Relaxed surfaces of Ga7Ti8Al2Li2Na (P4/nmm)

Miller indices refer to the conventional cell with roughly a = 4.0 Å, c = 43.4 Å. A slab's termination, or an adsorbate's site, needn't be the most stable one. Unless it was free, the lattice is the bulk crystal's, which may come from another functional.

A (001) slab with Na2 beyond the crystal's formula (Al4Ga14Li4Na4Ti16), relaxed in r2SCAN+rVV10:
42
Lattice="3.9511 0 0 0 3.9511 0 0 0 60.7894" pbc="T T F"
Na 0 1.976 7.28
Na 1.976 0 9.881
Li 0 0 12.705
Li 1.976 1.976 12.705
Ga 1.976 0 14.527
Ga 0 1.976 14.539
Ti 0 0 16.505
Ti 1.976 1.976 16.505
Ga 1.976 0 18.457
Ga 0 1.976 18.457
Ti 0 0 20.413
Ti 1.976 1.976 20.413
Al 1.976 0 22.459
Al 0 1.976 22.458
Ti 0 0 24.502
Ti 1.976 1.976 24.502
Ga 1.976 0 26.465
Ga 0 1.976 26.465
Ti 0 0 28.429
Ti 1.976 1.976 28.429
Ga 1.976 0 30.395
Ga 0 1.976 30.395
Ti 0 0 32.361
Ti 1.976 1.976 32.361
Ga 1.976 0 34.325
Ga 0 1.976 34.325
Ti 0 0 36.288
Ti 1.976 1.976 36.288
Al 1.976 0 38.331
Al 0 1.976 38.331
Ti 0 0 40.376
Ti 1.976 1.976 40.376
Ga 1.976 0 42.332
Ga 0 1.976 42.332
Ti 0 0 44.285
Ti 1.976 1.976 44.285
Ga 1.976 0 46.25
Ga 0 1.976 46.262
Li 0 0 48.084
Li 1.976 1.976 48.084
Na 0 1.976 50.908
Na 1.976 0 53.51

A (001) slab with Na2 beyond the crystal's formula (Al8Ga28Li8Na6Ti32), relaxed in r2SCAN+rVV10:
82
Lattice="3.9511 0 0 0 7.9022 0 0 0 60.7894" pbc="T T F"
Na 1.976 7.9 7.286
Na 0 1.911 9.895
Na 0 5.985 9.895
Li 0 0 12.731
Li 1.976 1.973 12.704
Li 0 3.952 12.677
Li 1.976 5.93 12.704
Ga 1.976 0 14.543
Ga 0 1.988 14.531
Ga 1.976 3.951 14.539
Ga 0 5.914 14.531
Ti 0 0 16.494
Ti 1.976 1.978 16.507
Ti 0 3.951 16.524
Ti 1.976 5.924 16.508
Ga 1.976 0 18.458
Ga 0 1.968 18.46
Ga 1.976 3.951 18.462
Ga 0 5.934 18.46
Ti 0 0 20.423
Ti 1.976 1.974 20.415
Ti 0 3.951 20.405
Ti 1.976 5.928 20.414
Al 1.976 0 22.46
Al 0 1.98 22.459
Al 1.976 3.951 22.459
Al 0 5.923 22.459
Ti 0 0 24.498
Ti 1.976 1.976 24.503
Ti 0 3.951 24.508
Ti 1.976 5.926 24.503
Ga 1.976 0 26.465
Ga 0 1.973 26.465
Ga 1.976 3.951 26.465
Ga 0 5.929 26.465
Ti 0 0 28.43
Ti 1.976 1.975 28.428
Ti 0 3.951 28.426
Ti 1.976 5.927 28.429
Ga 1.976 0.001 30.395
Ga 0 1.976 30.395
Ga 1.976 3.95 30.395
Ga 0 5.926 30.395
Ti 0 0 32.361
Ti 1.976 1.976 32.363
Ti 0 3.952 32.362
Ti 1.976 5.926 32.359
Ga 0 1.975 34.324
Ga 1.976 3.954 34.325
Ga 0 5.927 34.325
Ga 1.976 7.9 34.324
Ti 0 0.001 36.287
Ti 1.976 1.976 36.281
Ti 0 3.95 36.287
Ti 1.976 5.927 36.292
Al 1.976 0.004 38.33
Al 0 1.976 38.331
Al 1.976 3.947 38.33
Al 0 5.927 38.33
Ti 1.976 1.976 40.385
Ti 0 3.952 40.375
Ti 1.976 5.927 40.366
Ti 0 7.901 40.375
Ga 0 1.976 42.328
Ga 1.976 3.959 42.329
Ga 0 5.927 42.331
Ga 1.976 7.894 42.329
Ti 0 0.003 44.282
Ti 1.976 1.976 44.266
Ti 0 3.949 44.282
Ti 1.976 5.927 44.296
Ga 0 5.927 46.247
Ga 1.976 0.013 46.258
Ga 0 1.975 46.251
Ga 1.976 3.938 46.258
Li 1.976 1.975 48.112
Li 0 3.953 48.085
Li 1.976 5.926 48.059
Li 0 7.899 48.085
Na 1.976 4.016 50.894
Na 1.976 7.843 50.895
Na 0 5.929 53.504

A (001) slab with Li2Na4 beyond the crystal's formula (Al4Ga14Li6Na6Ti16), relaxed in r2SCAN+rVV10:
46
Lattice="3.9511 0 0 0 3.9511 0 0 0 66.2908" pbc="T T F"
Na 0 1.935 6.335
Li 1.976 3.913 8.334
Na 0 1.939 10.23
Na 1.976 3.921 12.675
Li 1.976 1.971 15.461
Li 0 3.949 15.461
Ga 0 1.973 17.293
Ga 1.976 3.948 17.28
Ti 1.976 1.973 19.26
Ti 0 3.949 19.26
Ga 0 1.973 21.21
Ga 1.976 3.949 21.209
Ti 1.976 1.973 23.161
Ti 0 3.949 23.161
Al 0 1.973 25.209
Al 1.976 3.949 25.209
Ti 1.976 1.974 27.254
Ti 0 3.949 27.254
Ga 0 1.974 29.216
Ga 1.976 3.949 29.216
Ti 1.976 1.974 31.179
Ti 0 3.949 31.179
Ga 0 1.974 33.145
Ga 1.976 3.949 33.145
Ti 1.976 1.974 35.111
Ti 0 3.949 35.111
Ga 0 1.974 37.075
Ga 1.976 3.949 37.075
Ti 1.976 1.974 39.036
Ti 0 3.95 39.036
Al 0 1.974 41.081
Al 1.976 3.949 41.082
Ti 1.976 1.974 43.129
Ti 0 3.949 43.129
Ga 0 1.974 45.081
Ga 1.976 3.95 45.081
Ti 1.976 1.974 47.03
Ti 0 3.95 47.03
Ga 0 1.975 49.011
Ga 1.976 3.95 48.998
Li 0 0.002 50.83
Li 1.976 1.974 50.83
Na 0 2.018 53.616
Na 1.976 0.054 56.061
Li 0 2.033 57.959
Na 1.976 0.06 59.956

A (001) slab with Ga2Li4 beyond the crystal's formula (Al4Ga16Li8Na2Ti16), relaxed in r2SCAN+rVV10:
46
Lattice="3.9511 0 0 0 3.9511 0 0 0 62.1764" pbc="T T F"
Li 0 0 7.617
Li 1.976 1.976 7.617
Ga 1.976 0 9.359
Ga 0 1.976 9.359
Ti 0 0 11.325
Ti 1.976 1.976 11.325
Ga 1.976 0 13.278
Ga 0 1.976 13.279
Ti 0 0 15.217
Ti 1.976 1.976 15.217
Al 1.976 0 17.276
Al 0 1.976 17.276
Ti 0 0 19.335
Ti 1.976 1.976 19.335
Ga 1.976 0 21.281
Ga 0 1.976 21.281
Ti 0 0 23.229
Ti 1.976 1.976 23.229
Ga 1.976 0 25.197
Ga 0 1.976 25.212
Li 0 0 27.031
Li 1.976 1.976 27.031
Na 0 1.976 29.799
Na 1.976 0 32.377
Li 0 0 35.145
Li 1.976 1.976 35.145
Ga 1.976 0 36.965
Ga 0 1.976 36.979
Ti 0 0 38.948
Ti 1.976 1.976 38.948
Ga 1.976 0 40.895
Ga 0 1.976 40.895
Ti 0 0 42.841
Ti 1.976 1.976 42.841
Al 1.976 0 44.901
Al 0 1.976 44.901
Ti 0 0 46.959
Ti 1.976 1.976 46.959
Ga 1.976 0 48.898
Ga 0 1.976 48.898
Ti 0 0 50.851
Ti 1.976 1.976 50.851
Ga 1.976 0 52.817
Ga 0 1.976 52.817
Li 0 0 54.56
Li 1.976 1.976 54.56

A (001) slab with Al2Ga5Li6NaTi4 beyond the crystal's formula (Al8Ga26Li12Na4Ti28), relaxed in r2SCAN+rVV10:
78
Lattice="3.9511 0 0 0 3.9511 0 0 0 97.7351" pbc="T T F"
Li 0 0 7.695
Li 1.976 1.976 7.695
Ga 1.976 0 9.444
Ga 0 1.976 9.444
Ti 0 0 11.414
Ti 1.976 1.976 11.414
Al 1.976 0 13.451
Al 0 1.976 13.451
Ti 0 0 15.48
Ti 1.976 1.976 15.48
Ga 1.976 0 17.441
Ga 0 1.976 17.441
Ti 0 0 19.398
Ti 1.976 1.976 19.398
Ga 1.976 0 21.36
Ga 0 1.976 21.376
Li 0 0 23.19
Li 1.976 1.976 23.19
Na 0 1.976 25.927
Na 1.976 0 28.446
Li 0 0 31.187
Li 1.976 1.976 31.187
Ga 1.976 0 33.003
Ga 0 1.976 33.018
Ti 0 0 34.983
Ti 1.976 1.976 34.983
Ga 1.976 0 36.933
Ga 0 1.976 36.933
Ti 0 0 38.884
Ti 1.976 1.976 38.884
Al 1.976 0 40.932
Al 0 1.976 40.932
Ti 0 0 42.978
Ti 1.976 1.976 42.978
Ga 1.976 0 44.939
Ga 0 1.976 44.939
Ti 0 0 46.901
Ti 1.976 1.976 46.901
Ga 1.976 0 48.868
Ga 0 1.976 48.868
Ti 0 0 50.834
Ti 1.976 1.976 50.834
Ga 1.976 0 52.797
Ga 0 1.976 52.797
Ti 0 0 54.757
Ti 1.976 1.976 54.757
Al 1.976 0 56.803
Al 0 1.976 56.803
Ti 0 0 58.851
Ti 1.976 1.976 58.851
Ga 1.976 0 60.802
Ga 0 1.976 60.802
Ti 0 0 62.752
Ti 1.976 1.976 62.752
Ga 1.976 0 64.717
Ga 0 1.976 64.732
Li 0 0 66.549
Li 1.976 1.976 66.549
Na 0 1.976 69.289
Na 1.976 0 71.808
Li 0 0 74.545
Li 1.976 1.976 74.545
Ga 1.976 0 76.359
Ga 0 1.976 76.375
Ti 0 0 78.337
Ti 1.976 1.976 78.337
Ga 1.976 0 80.294
Ga 0 1.976 80.294
Ti 0 0 82.256
Ti 1.976 1.976 82.256
Al 1.976 0 84.284
Al 0 1.976 84.284
Ti 0 0 86.321
Ti 1.976 1.976 86.321
Ga 1.976 0 88.291
Ga 0 1.976 88.291
Li 0 0 90.04
Li 1.976 1.976 90.04
